Relaxed crystal structures

ThVH4 (I41/amd), relaxed in r2SCAN:
{"group": "I4_1/amd", "origin": 1, "cell": {"a": 4.899, "c": 10.157}, "sites": [["V", "4a", 0, 0, 0], ["Th", "4b", 0, 0, 0.5], ["H", "16f", 0.1973, 0.25, 0.125]]}
